Relaxed structures from a DFT study of Al on Ga's site at the threading edge (a-type) dislocation in GaN (P63mc)

They can include metastable forms and reference structures, such as a clean host or a free molecule. Learned potentials proposed many of the starting structures, and made any amorphous part.

Carriers that the clean core traps (340 Ga and 340 N atoms, charge +1, net moment 1 μB), relaxed in r2SCAN:
680
Lattice="27.1054 0 -0.0001 1.511 27.6512 -0.0001 0 0 10.3674" pbc="T T T"
Ga 12.819 1.769 0
Ga 26.248 1.755 0
Ga 2.557 1.937 0.001
Ga 9.425 1.948 0.001
Ga 5.995 2.114 0.001
Ga 4.131 4.716 0.012
Ga 7.856 4.734 0.012
Ga 1.944 7.348 -0.001
Ga 10.045 7.4 -0.001
Ga 24.166 9.846 0
Ga 14.908 9.939 -0.001
Ga 27.197 10.041 0.002
Ga 11.895 10.131 0.002
Ga 3.004 10.391 0.002
Ga 8.978 10.434 0.003
Ga 5.99 10.627 0.002
Ga 10.529 13.129 0.001
Ga 4.448 13.286 0.003
Ga 7.519 13.306 0.004
Ga 12.079 15.865 0.001
Ga 2.895 15.982 0.002
Ga 9.049 16.023 0.003
Ga 5.97 16.066 0.002
Ga 19.61 18.063 0.002
Ga 22.449 18.087 0.001
Ga 13.687 18.608 0.001
Ga 1.283 18.689 0.002
Ga 4.383 18.802 0.002
Ga 7.507 18.822 0.002
Ga 10.619 18.752 0.002
Ga 18.669 21.135 0.005
Ga 23.392 21.162 0.004
Ga 15.49 21.305 0.004
Ga 26.583 21.354 0.004
Ga 2.684 21.498 0
Ga 9.11 21.548 0
Ga 12.308 21.456 0
Ga 5.9 21.564 0
Ga 21.032 23.673 0.011
Ga 17.507 23.91 0.004
Ga 24.565 23.931 0.004
Ga 14.128 24.09 0
Ga 27.964 24.116 0.001
Ga 10.802 24.234 -0.001
Ga 4.204 24.251 0
Ga 7.506 24.29 0
Ga 15.935 26.666 0.001
Ga 26.145 26.671 0.001
Ga 2.448 26.85 0.001
Ga 12.549 26.845 0.001
Ga 5.836 26.996 0
Ga 9.175 26.994 0
N 5.207 7.797 1.938
N 6.785 7.809 1.938
N 17.976 9.811 1.944
N 21.078 9.775 1.942
N 24.173 9.854 1.943
N 14.903 9.951 1.946
N 27.215 10.05 1.944
N 11.874 10.143 1.947
N 3.037 10.377 1.928
N 8.942 10.421 1.929
N 5.988 10.655 1.914
N 19.525 12.555 1.933
N 22.574 12.576 1.933
N 16.501 12.7 1.939
N 25.584 12.771 1.938
N 13.507 12.914 1.944
N 1.436 13.067 1.937
N 10.533 13.137 1.939
N 4.438 13.297 1.933
N 7.527 13.318 1.934
N 21.037 15.286 1.911
N 18.044 15.423 1.93
N 24.025 15.467 1.93
N 15.081 15.683 1.941
N 26.975 15.783 1.938
N 12.086 15.881 1.942
N 2.887 15.993 1.94
N 9.058 16.035 1.942
N 5.97 16.073 1.941
N 19.572 18.1 1.912
N 22.487 18.119 1.91
N 16.687 18.44 1.934
N 25.369 18.499 1.933
N 13.679 18.623 1.944
N 1.29 18.699 1.942
N 4.386 18.806 1.945
N 7.51 18.825 1.946
N 10.62 18.761 1.946
N 18.558 21.156 1.94
N 23.494 21.179 1.94
N 19.521 1.528 1.964
N 16.192 1.586 1.965
N 22.857 1.572 1.965
N 12.816 1.748 1.965
N 26.252 1.728 1.965
N 2.562 1.913 1.968
N 9.42 1.928 1.968
N 5.995 2.092 1.977
N 17.881 4.276 1.959
N 21.164 4.261 1.959
N 24.473 4.333 1.961
N 14.585 4.37 1.961
N 0.733 4.495 1.967
N 11.24 4.536 1.967
N 4.171 4.708 1.98
N 7.815 4.728 1.981
N 19.524 7.006 1.952
N 22.735 7.027 1.952
N 16.32 7.071 1.953
N 25.96 7.141 1.954
N 13.115 7.21 1.956
N 2.102 7.359 1.953
N 9.883 7.413 1.954
N 15.468 21.306 1.956
N 26.603 21.35 1.956
N 2.691 21.49 1.952
N 9.11 21.543 1.953
N 12.303 21.454 1.953
N 5.902 21.557 1.953
N 21.031 23.63 1.983
N 17.502 23.888 1.969
N 24.569 23.904 1.968
N 14.126 24.069 1.961
N 27.966 24.089 1.961
N 4.204 24.23 1.96
N 10.803 24.217 1.96
N 7.507 24.275 1.96
N 19.349 26.456 1.97
N 22.715 26.456 1.97
N 15.936 26.639 1.966
N 26.145 26.639 1.965
N 2.447 26.819 1.964
N 12.55 26.82 1.964
N 5.833 26.973 1.967
N 9.178 26.973 1.967
Ga 19.91 19.938 2.454
Ga 22.146 19.956 2.452
Ga 17.851 0.668 2.591
Ga 21.191 0.667 2.591
Ga 14.472 0.826 2.593
Ga 24.584 0.823 2.593
Ga 0.887 1.001 2.595
Ga 11.086 1.004 2.595
Ga 4.307 1.17 2.594
Ga 7.681 1.172 2.594
Ga 16.219 3.434 2.592
Ga 19.52 3.376 2.591
Ga 22.828 3.418 2.592
Ga 12.885 3.585 2.594
Ga 26.181 3.562 2.595
Ga 2.477 3.744 2.603
Ga 9.504 3.762 2.603
Ga 5.995 3.959 2.609
Ga 17.908 6.119 2.591
Ga 21.134 6.103 2.591
Ga 14.687 6.213 2.592
Ga 24.372 6.173 2.592
Ga 0.523 6.327 2.595
Ga 11.454 6.373 2.595
Ga 3.796 6.512 2.608
Ga 8.197 6.535 2.609
Ga 19.519 8.845 2.592
Ga 16.401 8.913 2.593
Ga 22.649 8.865 2.592
Ga 25.756 8.978 2.596
Ga 13.325 9.055 2.596
Ga 1.697 9.187 2.603
Ga 10.295 9.248 2.603
Ga 4.606 9.574 2.611
Ga 7.384 9.592 2.611
Ga 17.979 11.645 2.591
Ga 21.057 11.604 2.589
Ga 24.131 11.687 2.591
Ga 14.945 11.796 2.593
Ga 27.151 11.896 2.593
Ga 11.948 11.999 2.594
Ga 3.005 12.208 2.597
Ga 8.976 12.252 2.598
Ga 5.988 12.423 2.602
Ga 19.511 14.373 2.585
Ga 22.574 14.395 2.585
Ga 16.496 14.535 2.589
Ga 25.584 14.605 2.589
Ga 13.524 14.766 2.59
Ga 1.437 14.904 2.591
Ga 10.531 14.974 2.593
Ga 4.446 15.108 2.596
Ga 7.508 15.129 2.596
Ga 21.036 17.084 2.566
Ga 18.05 17.245 2.581
Ga 24.019 17.289 2.58
Ga 15.127 17.532 2.588
Ga 26.94 17.623 2.588
Ga 12.112 17.721 2.591
Ga 2.863 17.819 2.593
Ga 5.953 17.897 2.593
Ga 9.052 17.861 2.593
Ga 16.96 20.262 2.592
Ga 25.103 20.314 2.592
Ga 1.133 20.523 2.591
Ga 13.842 20.455 2.59
Ga 4.314 20.634 2.59
Ga 10.685 20.592 2.59
Ga 7.504 20.655 2.591
Ga 19.149 22.911 2.59
Ga 22.916 22.931 2.59
Ga 15.752 23.124 2.585
Ga 26.328 23.163 2.586
Ga 2.568 23.317 2.588
Ga 12.427 23.283 2.588
Ga 5.867 23.389 2.589
Ga 9.142 23.376 2.589
Ga 21.031 25.536 2.587
Ga 17.596 25.719 2.592
Ga 24.475 25.732 2.593
Ga 14.202 25.899 2.592
Ga 27.889 25.916 2.592
Ga 4.169 26.066 2.592
Ga 7.506 26.114 2.591
Ga 10.835 26.055 2.591
N 17.911 6.123 4.544
N 21.129 6.11 4.544
N 14.707 6.214 4.544
N 24.351 6.179 4.544
N 0.453 6.323 4.544
N 11.528 6.364 4.545
N 3.57 6.493 4.531
N 8.429 6.514 4.531
N 19.516 8.838 4.536
N 16.401 8.902 4.537
N 22.645 8.859 4.536
N 13.338 9.039 4.538
N 25.745 8.966 4.536
N 1.667 9.165 4.537
N 10.329 9.222 4.539
N 4.541 9.54 4.513
N 7.451 9.557 4.514
N 17.967 11.627 4.53
N 21.057 11.59 4.529
N 24.143 11.669 4.529
N 14.936 11.779 4.534
N 27.161 11.878 4.534
N 11.94 11.976 4.537
N 3.006 12.193 4.527
N 8.977 12.235 4.529
N 5.989 12.377 4.519
N 19.499 14.343 4.516
N 22.59 14.365 4.516
N 16.49 14.523 4.528
N 25.593 14.594 4.528
N 13.515 14.744 4.535
N 1.446 14.889 4.531
N 10.521 14.958 4.534
N 4.454 15.086 4.53
N 7.5 15.107 4.53
N 21.039 17.005 4.482
N 18.079 17.242 4.511
N 23.995 17.287 4.511
N 15.145 17.517 4.535
N 26.923 17.611 4.533
N 12.117 17.708 4.538
N 2.858 17.808 4.536
N 9.048 17.85 4.538
N 5.95 17.888 4.537
N 20.245 19.857 4.52
N 21.814 19.87 4.519
N 17.125 20.25 4.549
N 24.943 20.305 4.548
N 13.896 20.451 4.548
N 28.186 20.523 4.547
N 4.298 20.637 4.545
N 10.699 20.591 4.546
N 7.502 20.657 4.545
N 17.846 0.694 4.558
N 21.196 0.695 4.558
N 14.47 0.851 4.557
N 24.586 0.853 4.556
N 0.889 1.034 4.559
N 11.083 1.032 4.559
N 4.314 1.208 4.564
N 7.675 1.208 4.565
N 19.519 3.393 4.552
N 22.829 3.44 4.552
N 16.217 3.451 4.553
N 12.887 3.603 4.555
N 26.179 3.585 4.554
N 2.473 3.768 4.565
N 9.509 3.783 4.565
N 5.996 4.029 4.582
N 19.205 22.938 4.562
N 22.862 22.959 4.561
N 15.777 23.133 4.554
N 26.303 23.176 4.554
N 2.559 23.335 4.551
N 12.435 23.296 4.552
N 5.864 23.404 4.55
N 9.143 23.39 4.551
N 21.031 25.574 4.566
N 17.602 25.739 4.561
N 24.469 25.756 4.56
N 14.204 25.923 4.556
N 27.886 25.944 4.556
N 4.172 26.096 4.557
N 7.505 26.138 4.556
N 10.831 26.081 4.557
Ga 4.881 7.72 5.102
Ga 7.115 7.736 5.103
Ga 19.52 1.549 5.182
Ga 16.19 1.609 5.183
Ga 22.858 1.599 5.183
Ga 12.821 1.766 5.184
Ga 26.246 1.752 5.184
Ga 2.555 1.932 5.186
Ga 9.427 1.944 5.186
Ga 5.995 2.115 5.185
Ga 17.882 4.289 5.181
Ga 21.161 4.277 5.181
Ga 24.463 4.35 5.181
Ga 14.594 4.382 5.18
Ga 0.708 4.505 5.181
Ga 11.265 4.541 5.18
Ga 4.122 4.726 5.19
Ga 7.866 4.744 5.191
Ga 19.522 7.01 5.18
Ga 22.718 7.032 5.18
Ga 16.334 7.072 5.18
Ga 25.909 7.143 5.18
Ga 13.168 7.208 5.18
Ga 1.944 7.351 5.187
Ga 10.045 7.401 5.187
Ga 17.974 9.804 5.182
Ga 21.073 9.77 5.182
Ga 24.164 9.848 5.184
Ga 14.912 9.943 5.183
Ga 27.192 10.045 5.185
Ga 11.899 10.133 5.186
Ga 3.007 10.382 5.184
Ga 8.975 10.423 5.185
Ga 5.99 10.588 5.175
Ga 19.518 12.54 5.181
Ga 22.579 12.562 5.181
Ga 16.497 12.691 5.181
Ga 25.587 12.765 5.182
Ga 13.503 12.898 5.183
Ga 1.44 13.062 5.183
Ga 10.53 13.129 5.185
Ga 4.449 13.276 5.186
Ga 7.517 13.297 5.186
Ga 21.038 15.251 5.176
Ga 18.053 15.42 5.176
Ga 24.018 15.466 5.176
Ga 15.08 15.666 5.182
Ga 26.978 15.771 5.182
Ga 12.082 15.866 5.185
Ga 2.893 15.98 5.185
Ga 9.049 16.021 5.186
Ga 5.969 16.064 5.186
Ga 19.65 18.094 5.152
Ga 22.412 18.114 5.153
Ga 16.733 18.416 5.186
Ga 25.327 18.479 5.187
Ga 13.701 18.607 5.185
Ga 1.27 18.687 5.186
Ga 4.378 18.801 5.186
Ga 7.507 18.821 5.186
Ga 10.624 18.751 5.186
Ga 18.857 21.105 5.172
Ga 23.202 21.129 5.171
Ga 15.568 21.291 5.176
Ga 26.506 21.339 5.176
Ga 2.659 21.494 5.182
Ga 9.116 21.546 5.183
Ga 12.334 21.451 5.182
Ga 5.894 21.562 5.183
Ga 21.031 23.694 5.189
Ga 17.524 23.892 5.187
Ga 24.547 23.912 5.187
Ga 14.14 24.079 5.183
Ga 27.952 24.104 5.183
Ga 4.199 24.246 5.183
Ga 10.807 24.229 5.183
Ga 7.506 24.287 5.183
Ga 19.346 26.488 5.183
Ga 22.718 26.49 5.183
Ga 15.94 26.66 5.185
Ga 26.14 26.665 5.185
Ga 2.444 26.844 5.185
Ga 12.552 26.839 5.185
Ga 5.835 26.993 5.184
Ga 9.176 26.991 5.184
N 19.521 1.527 7.147
N 16.192 1.585 7.149
N 22.857 1.571 7.149
N 12.817 1.746 7.149
N 26.251 1.726 7.149
N 17.881 4.275 7.143
N 21.164 4.261 7.142
N 24.473 4.332 7.145
N 14.585 4.369 7.145
N 0.733 4.494 7.149
N 11.24 4.535 7.15
N 19.524 7.005 7.136
N 22.735 7.026 7.136
N 16.32 7.07 7.137
N 25.96 7.141 7.139
N 13.115 7.21 7.141
N 2.102 7.358 7.146
N 9.882 7.411 7.147
N 17.975 9.81 7.127
N 21.078 9.773 7.126
N 24.173 9.853 7.127
N 14.903 9.951 7.13
N 11.874 10.143 7.131
N 27.214 10.05 7.129
N 3.036 10.378 7.115
N 8.942 10.421 7.116
N 5.988 10.658 7.092
N 19.525 12.552 7.116
N 22.575 12.573 7.116
N 16.502 12.701 7.122
N 25.582 12.772 7.121
N 13.508 12.915 7.128
N 1.435 13.069 7.122
N 10.533 13.138 7.124
N 4.437 13.299 7.116
N 7.527 13.32 7.117
N 21.037 15.274 7.098
N 18.049 15.425 7.109
N 24.019 15.47 7.108
N 15.084 15.685 7.125
N 26.972 15.785 7.123
N 12.088 15.882 7.126
N 2.884 15.994 7.123
N 9.059 16.035 7.125
N 5.97 16.073 7.125
N 19.591 18.089 7.067
N 22.466 18.11 7.068
N 16.7 18.441 7.125
N 25.355 18.5 7.124
N 13.686 18.624 7.127
N 1.283 18.699 7.126
N 4.383 18.806 7.129
N 7.51 18.825 7.13
N 10.623 18.761 7.129
N 18.64 21.138 7.101
N 23.416 21.161 7.1
N 15.487 21.308 7.123
N 26.584 21.351 7.122
N 2.684 21.49 7.133
N 9.112 21.543 7.135
N 12.31 21.453 7.133
N 5.901 21.557 7.135
N 14.129 24.067 7.144
N 27.964 24.087 7.143
N 4.203 24.229 7.143
N 10.804 24.216 7.143
N 7.507 24.274 7.144
N 15.938 26.635 7.149
N 26.143 26.635 7.149
N 2.447 26.819 7.147
N 12.551 26.819 7.148
N 2.562 1.914 7.153
N 9.42 1.929 7.154
N 5.995 2.091 7.161
N 4.17 4.71 7.162
N 7.816 4.73 7.163
N 5.214 7.799 7.154
N 6.779 7.811 7.155
N 21.031 23.626 7.17
N 17.509 23.876 7.152
N 24.562 23.892 7.152
N 19.35 26.454 7.155
N 22.714 26.454 7.154
N 5.833 26.973 7.151
N 9.179 26.973 7.151
Ga 17.851 0.666 7.775
Ga 21.191 0.665 7.775
Ga 14.473 0.824 7.776
Ga 24.584 0.821 7.776
Ga 0.887 1.001 7.778
Ga 11.085 1.004 7.778
Ga 4.308 1.17 7.777
Ga 7.681 1.172 7.777
Ga 16.219 3.433 7.775
Ga 19.52 3.375 7.775
Ga 22.828 3.417 7.775
Ga 12.884 3.584 7.777
Ga 26.182 3.561 7.777
Ga 2.48 3.748 7.782
Ga 9.501 3.767 7.781
Ga 5.995 3.961 7.783
Ga 17.908 6.118 7.775
Ga 21.134 6.103 7.775
Ga 14.686 6.212 7.775
Ga 24.372 6.172 7.775
Ga 0.527 6.326 7.772
Ga 11.451 6.372 7.772
Ga 3.823 6.527 7.774
Ga 8.17 6.55 7.775
Ga 19.519 8.844 7.776
Ga 16.401 8.912 7.777
Ga 22.649 8.864 7.776
Ga 25.756 8.977 7.779
Ga 13.325 9.055 7.779
Ga 1.698 9.186 7.781
Ga 10.294 9.247 7.782
Ga 4.61 9.56 7.764
Ga 7.38 9.578 7.764
Ga 17.978 11.643 7.775
Ga 21.057 11.602 7.773
Ga 24.132 11.685 7.775
Ga 14.945 11.797 7.776
Ga 27.151 11.897 7.776
Ga 11.948 11.999 7.777
Ga 3.005 12.207 7.776
Ga 8.975 12.251 7.776
Ga 5.988 12.422 7.776
Ga 19.508 14.366 7.771
Ga 22.577 14.388 7.771
Ga 16.498 14.536 7.772
Ga 25.581 14.606 7.772
Ga 13.526 14.767 7.774
Ga 1.435 14.905 7.775
Ga 10.531 14.975 7.776
Ga 4.445 15.109 7.778
Ga 7.508 15.13 7.778
Ga 21.035 17.059 7.756
Ga 18.057 17.239 7.772
Ga 24.012 17.283 7.772
Ga 15.131 17.533 7.775
Ga 26.935 17.624 7.776
Ga 12.115 17.722 7.775
Ga 2.86 17.82 7.776
Ga 5.953 17.898 7.776
Ga 9.053 17.862 7.776
Ga 19.826 19.844 7.793
Ga 22.232 19.865 7.793
Ga 16.967 20.27 7.77
Ga 25.096 20.323 7.769
Ga 1.125 20.525 7.768
Ga 13.85 20.457 7.767
Ga 4.311 20.634 7.772
Ga 10.688 20.592 7.771
Ga 7.504 20.655 7.773
Ga 19.155 22.909 7.785
Ga 22.91 22.929 7.784
Ga 15.752 23.124 7.771
Ga 26.328 23.163 7.771
Ga 2.568 23.317 7.771
Ga 12.428 23.283 7.771
Ga 5.866 23.389 7.773
Ga 9.143 23.376 7.773
Ga 21.031 25.534 7.775
Ga 17.597 25.713 7.773
Ga 24.474 25.727 7.774
Ga 14.202 25.899 7.774
Ga 27.889 25.916 7.775
Ga 4.169 26.066 7.774
Ga 7.506 26.114 7.774
Ga 10.835 26.055 7.774
N 17.846 0.692 9.742
N 21.195 0.693 9.742
N 14.468 0.855 9.74
N 24.588 0.858 9.739
N 0.892 1.04 9.742
N 11.08 1.038 9.742
N 4.315 1.212 9.748
N 7.674 1.211 9.748
N 19.519 3.393 9.736
N 22.829 3.44 9.736
N 16.216 3.452 9.736
N 12.884 3.606 9.738
N 26.181 3.588 9.738
N 2.48 3.778 9.747
N 9.502 3.792 9.748
N 17.91 6.123 9.728
N 21.129 6.11 9.728
N 14.702 6.214 9.728
N 24.355 6.179 9.728
N 0.465 6.321 9.725
N 11.515 6.362 9.725
N 3.63 6.502 9.719
N 8.367 6.524 9.72
N 19.516 8.838 9.72
N 16.399 8.901 9.721
N 22.647 8.858 9.72
N 13.331 9.036 9.721
N 25.75 8.964 9.719
N 1.68 9.163 9.72
N 10.317 9.221 9.722
N 4.564 9.557 9.691
N 7.431 9.577 9.691
N 17.967 11.625 9.714
N 21.057 11.589 9.712
N 24.144 11.667 9.714
N 14.93 11.773 9.717
N 27.168 11.871 9.716
N 11.935 11.973 9.721
N 3.013 12.192 9.709
N 8.972 12.236 9.71
N 5.99 12.393 9.697
N 19.498 14.344 9.702
N 22.591 14.365 9.702
N 16.478 14.508 9.71
N 25.606 14.579 9.709
N 13.509 14.74 9.719
N 1.452 14.885 9.714
N 10.518 14.956 9.717
N 4.455 15.089 9.712
N 7.501 15.111 9.713
N 21.038 17.024 9.672
N 18.043 17.207 9.696
N 24.029 17.253 9.696
N 15.125 17.51 9.718
N 26.943 17.605 9.716
N 12.107 17.705 9.721
N 2.867 17.807 9.719
N 9.046 17.85 9.72
N 5.952 17.888 9.72
N 19.763 19.798 9.666
N 22.298 19.822 9.666
N 16.977 20.266 9.721
N 25.09 20.323 9.72
N 1.127 20.526 9.724
N 13.848 20.453 9.726
N 4.312 20.637 9.726
N 10.684 20.592 9.727
N 7.502 20.658 9.727
N 15.756 23.144 9.741
N 26.324 23.187 9.74
N 2.568 23.339 9.735
N 12.426 23.301 9.736
N 5.866 23.407 9.734
N 9.141 23.392 9.734
N 17.595 25.749 9.741
N 24.477 25.767 9.74
N 14.198 25.931 9.739
N 27.892 25.953 9.739
N 4.174 26.1 9.74
N 7.505 26.141 9.739
N 10.829 26.085 9.74
N 5.996 4.033 9.763
N 19.171 22.941 9.753
N 22.897 22.964 9.752
N 21.031 25.561 9.752
Ga 19.52 1.548 10.366
Ga 16.19 1.609 10.366
Ga 22.858 1.599 10.366
Ga 17.882 4.289 10.365
Ga 21.161 4.277 10.365
Ga 24.463 4.35 10.365
Ga 14.594 4.382 10.364
Ga 0.71 4.503 10.366
Ga 11.263 4.539 10.366
Ga 19.522 7.01 10.364
Ga 22.72 7.032 10.364
Ga 16.333 7.072 10.364
Ga 25.913 7.143 10.364
Ga 13.163 7.207 10.363
Ga 4.797 7.806 10.358
Ga 7.197 7.825 10.358
Ga 17.973 9.803 10.366
Ga 21.074 9.769 10.366
Ga 19.519 12.539 10.365
Ga 22.58 12.561 10.366
Ga 16.491 12.683 10.366
Ga 25.593 12.756 10.366
Ga 13.501 12.895 10.366
Ga 1.443 13.061 10.366
Ga 21.038 15.258 10.359
Ga 18.037 15.402 10.365
Ga 24.033 15.448 10.365
Ga 15.074 15.662 10.364
Ga 26.983 15.767 10.364
Ga 16.711 18.418 10.36
Ga 25.347 18.482 10.36
Ga 19.345 26.484 10.366
Ga 22.719 26.486 10.366
